Relaxed surfaces of Rb5V5Ag8O20K2 (C2)

Miller indices refer to the conventional cell with roughly a = 30.1 Å, b = 7.3 Å, c = 5.9 Å, beta = 100.3°. A slab's termination, or an adsorbate's site, needn't be the most stable one. Unless it was free, the lattice is the bulk crystal's, which may come from another functional.

A (10-1) slab (32 Ag, 8 K, 80 O, 20 Rb and 20 V atoms), relaxed in r2SCAN+rVV10 with the first 60 atoms held:
160
Lattice="7.3224 0 0 0 29.5608 0 0 0 27.2968" pbc="T T F"
Ag 5.47 23.689 11.995
V 0.074 8.894 12.068
Rb 3.681 8.9 12.083
Ag 1.799 11.807 12.084
Ag 5.546 11.886 12.104
K 1.71 23.509 12.079
V 0.001 26.634 12.1
Rb 3.656 26.618 12.124
V 0.001 2.818 12.232
Rb 3.656 2.835 12.208
V 0.029 14.726 12.166
Rb 3.662 14.726 12.166
Ag 1.799 17.645 12.248
Ag 5.546 17.566 12.229
Rb 3.681 20.552 12.249
Ag 1.718 29.507 12.166
Ag 5.609 29.507 12.166
Ag 5.47 5.763 12.337
K 1.71 5.943 12.253
V 0.074 20.559 12.264
O 6.639 7.681 13.02
O 1.089 9.871 13.089
O 6.249 19.572 13.062
O 6.429 25.549 13.098
O 1.014 27.594 13.129
O 6.247 1.845 13.177
O 6.353 13.743 13.171
O 1.027 15.717 13.171
O 0.988 3.724 13.292
O 1.033 21.387 13.418
O 4.695 22.791 13.879
O 4.649 10.894 14.005
O 2.691 0.874 14.126
O 2.586 12.772 14.12
O 4.688 28.462 14.126
O 4.75 4.747 14.208
O 4.676 16.585 14.168
O 2.768 18.629 14.199
O 2.588 24.606 14.235
O 2.978 6.936 14.277
K 5.371 8.674 15.044
Ag 1.809 8.854 14.959
Rb 0.02 23.626 15.048
V 3.735 23.62 15.033
Ag 5.46 26.533 15.049
V 3.662 11.8 15.065
Rb 7.317 11.783 15.088
Ag 1.948 14.672 15.131
Ag 5.38 14.672 15.131
Ag 1.884 26.612 15.068
Rb 0.001 29.452 15.131
V 3.69 29.452 15.131
Ag 1.884 2.732 15.193
Ag 5.46 2.81 15.213
Rb 0.02 5.717 15.214
V 3.735 5.724 15.229
V 3.662 17.544 15.196
Rb 7.317 17.561 15.173
K 5.371 20.669 15.217
Ag 1.809 20.489 15.302
O 4.837 23.036 8.032
O 2.643 0.927 8.24
O 4.744 11.076 8.151
O 2.603 24.758 8.22
O 2.893 6.948 8.327
O 2.564 12.863 8.255
O 4.77 16.777 8.349
O 4.771 28.603 8.264
O 4.895 4.933 8.382
O 2.678 18.706 8.383
K 5.493 8.758 8.929
K 5.506 20.756 9.044
V 3.742 23.773 9.039
Rb 0.059 23.894 8.983
V 3.697 11.917 9.133
Rb 0.024 11.954 9.14
Rb 0.039 29.553 9.137
V 3.717 0.003 9.193
Ag 2.31 2.791 9.203
Rb 0.11 5.738 9.188
Ag 2.375 8.857 9.151
Ag 2.268 14.727 9.23
Ag 5.099 14.849 9.248
Ag 2.283 26.65 9.191
Ag 5.117 26.701 9.223
Ag 5.165 3.012 9.343
V 3.726 5.799 9.286
Rb 0.07 17.592 9.271
V 3.678 17.668 9.316
Ag 2.353 20.598 9.261
O 2.854 22.538 9.927
O 2.556 4.736 10.047
O 2.753 10.771 10.089
O 4.732 1.045 10.173
O 4.711 12.917 10.175
O 2.599 16.612 10.226
O 4.698 24.758 10.156
O 2.708 28.546 10.199
O 4.639 18.631 10.358
O 4.57 6.7 10.479
O 0.996 8.062 10.894
O 0.974 25.737 11.026
O 1 1.851 11.204
O 6.448 3.929 11.245
O 6.248 9.865 11.236
O 1.021 13.725 11.17
O 6.363 15.716 11.161
O 1.084 19.588 11.245
O 6.256 27.625 11.163
O 6.634 21.747 11.266
O 2.973 22.431 16.031
O 4.682 0.893 16.127
O 2.586 4.753 16.061
O 2.787 10.689 16.052
O 4.661 12.766 16.093
O 2.594 16.553 16.133
O 4.745 24.59 16.051
O 2.702 28.462 16.135
O 4.636 18.442 16.271
O 4.657 6.556 16.403
O 0.908 7.918 16.818
O 0.978 25.547 16.939
O 1.05 1.701 17.122
O 1.071 13.573 17.124
O 6.37 15.633 17.097
O 1.037 19.42 17.141
O 6.26 27.567 17.071
O 6.414 3.847 17.208
O 6.217 9.881 17.249
O 6.515 21.64 17.37
V 0.065 8.819 18.011
Ag 1.504 11.606 17.954
Ag 6.014 23.581 18.035
V 0.017 26.51 17.981
Rb 3.732 26.586 18.026
Ag 1.437 29.329 18.049
Ag 6.036 5.76 18.145
Rb 3.772 8.879 18.109
Ag 5.971 11.827 18.094
V 0.056 14.614 18.104
Ag 1.456 17.478 18.074
Ag 5.944 17.528 18.106
Ag 5.929 29.451 18.067
V 0.035 2.701 18.164
Rb 3.685 2.663 18.157
Rb 3.7 14.625 18.16
Rb 3.72 20.284 18.314
V 0.081 20.405 18.257
K 1.845 23.422 18.253
K 1.831 5.859 18.368
O 1.233 9.684 18.915
O 6.339 25.472 18.914
O 1.109 27.402 18.948
O 6.225 1.754 19.042
O 6.554 7.67 18.97
O 1.109 15.576 19.033
O 1.082 3.542 19.146
O 6.304 13.691 19.057
O 6.264 19.421 19.076
O 1.176 21.143 19.265

A (001) slab (16 Ag, 4 K, 40 O, 10 Rb and 10 V atoms), relaxed in r2SCAN+rVV10 with the first 31 atoms held:
80
Lattice="7.3224 0 0 -3.6612 15.0216 0 0 0 28.5731" pbc="T T F"
O 1.089 11.508 12.041
Ag 5.47 7.332 12.114
O -0.683 9.347 12.405
O 2.586 14.556 12.478
V 0.001 4.424 12.592
Rb 3.656 4.436 12.566
O -2.673 12.691 12.737
Ag 1.718 1.596 13.094
Ag 5.609 1.596 13.094
O 0.988 5.521 13.452
Rb -0.005 13.777 13.623
V 3.662 13.788 13.597
O 6.247 3.657 13.711
O 2.978 8.865 13.784
O 4.75 6.705 14.148
Ag 1.809 10.88 14.075
K -1.951 10.72 14.193
O -2.647 14.932 14.416
O 2.691 2.892 14.832
O 2.768 12.921 14.789
Rb 0.02 7.855 14.943
V 3.735 7.865 14.957
O 4.688 0.958 15.222
Ag 1.884 4.924 15.512
Ag 5.46 5.005 15.516
O 2.588 7.055 15.933
O 4.695 8.905 15.924
Rb 0.001 2.127 16.011
V 3.69 2.127 16.011
O 1.033 10.372 16.099
O -1.074 12.222 16.09
O 3.319 7.59 7.594
O 4.804 5.441 8.44
Ag 2.116 8.958 8.527
V 3.614 6.566 8.936
Rb -0.336 6.88 8.937
O 2.624 1.706 9.064
Ag 2.201 3.739 9.47
O 2.139 5.843 9.544
O 1.081 14.894 9.464
Ag 5.106 3.873 9.782
Rb 0.009 1.027 10.125
V 3.681 0.996 10.189
O 4.211 7.52 10.24
O 0.991 9.417 10.186
O -1.199 11.154 10.343
Ag -1.448 13.233 10.762
Ag 1.442 13.237 10.764
O 4.692 2.18 10.994
Rb 3.706 10.262 11.216
V 0.021 10.374 11.226
O 2.655 0.229 11.378
O -0.884 5.317 11.419
O 1.002 3.274 11.774
K 1.792 7.367 11.788
Ag 1.747 14.301 16.544
Ag -1.799 14.392 16.468
O 4.701 3.301 16.782
Rb 3.675 11.556 17.029
V 0.052 11.421 17.079
O 2.733 1.364 17.203
O -0.898 6.431 17.301
O 1.055 4.307 17.604
Ag -1.271 8.488 17.82
O 1.083 12.547 17.834
K 1.864 8.542 17.942
O -0.822 10.515 18.315
O 6.325 0.588 18.395
Rb 3.702 5.379 18.43
V 0.042 5.472 18.45
O -2.459 13.698 18.502
Ag 1.505 2.611 18.89
Ag 6.002 2.638 18.929
O 1.089 6.48 19.267
V -3.42 14.816 19.414
O -1.092 4.687 19.474
Rb 0.212 14.793 19.469
O 1.348 0.9 20.144
K -2.189 11.908 20.257
O 3.197 13.863 20.576

A (100) slab (16 Ag, 4 K, 40 O, 10 Rb and 10 V atoms), relaxed in r2SCAN+rVV10 with the first 46 atoms held:
80
Lattice="5.9302 0 0 0 7.3224 0 0 0 44.7345" pbc="T T F"
O 1.023 2.691 14.014
Rb 0 0.001 14.978
Ag 2.965 1.718 14.978
V 0 3.69 14.978
Ag 2.965 5.609 14.978
O 4.908 2.691 15.942
O 0.987 4.688 15.987
O 1.968 1.014 16.873
O 3.941 6.247 16.896
Ag 0.011 1.884 17.819
V 2.978 0.001 17.851
Rb 2.955 3.656 17.867
Ag 0.029 5.46 17.898
O 4.021 0.988 18.776
O 1.961 6.429 18.918
O 0.807 2.588 19.84
O 4.918 4.75 19.816
Rb 5.907 0.02 20.805
V 5.922 3.735 20.812
Ag 3.03 5.47 20.798
K 2.942 1.71 20.976
O 1.129 4.695 21.661
O 4.948 2.978 22.007
O 3.677 6.639 22.728
O 1.565 1.033 23.073
K 5.683 5.371 23.758
V 2.703 0.074 23.923
Ag 5.595 1.809 23.937
Rb 2.718 3.681 23.93
O 3.706 1.089 24.919
O 1.888 6.249 24.895
O 0.734 2.768 25.817
O 4.603 4.649 25.958
Ag 2.666 1.799 26.836
V 5.646 3.662 26.883
Ag 2.684 5.546 26.915
Rb 5.67 7.317 26.867
O 4.683 2.586 27.839
O 0.727 4.676 27.861
O 1.708 1.027 28.747
O 3.717 6.353 28.792
V 2.694 0.029 29.756
Ag 5.66 1.948 29.756
Rb 2.694 3.662 29.756
Ag 5.66 5.38 29.756
O 1.672 6.353 30.72
O 0.668 2.613 8.196
O 4.827 4.767 8.323
K 3.024 1.924 8.739
V 5.862 3.713 9.218
Rb 0.035 7.301 9.23
Ag 2.991 5.087 9.274
O 1.095 4.724 10.095
O 4.926 2.773 10.312
O 2.007 0.997 11.05
O 4.05 6.408 11.091
V 2.999 0.035 12.067
Ag 0.07 1.888 12.102
Ag 0.038 5.522 12.077
Rb 2.984 3.664 12.191
O 2 6.32 13.041
O 3.975 1.052 13.068
O 4.951 4.697 13.98
O 3.674 1.036 30.754
O 0.694 2.659 31.694
O 4.649 4.713 31.666
Rb 5.641 0.002 32.543
Ag 2.625 5.549 32.633
Ag 2.656 1.861 32.658
V 5.626 3.696 32.668
O 4.574 2.747 33.643
O 0.687 4.658 33.685
O 3.698 6.434 34.422
O 1.6 1.063 34.639
V 2.763 0.052 35.517
Ag 5.634 1.426 35.461
Rb 2.659 3.639 35.505
K 5.6 5.585 35.996
O 3.797 1.105 36.411
O 2.027 6.274 36.539
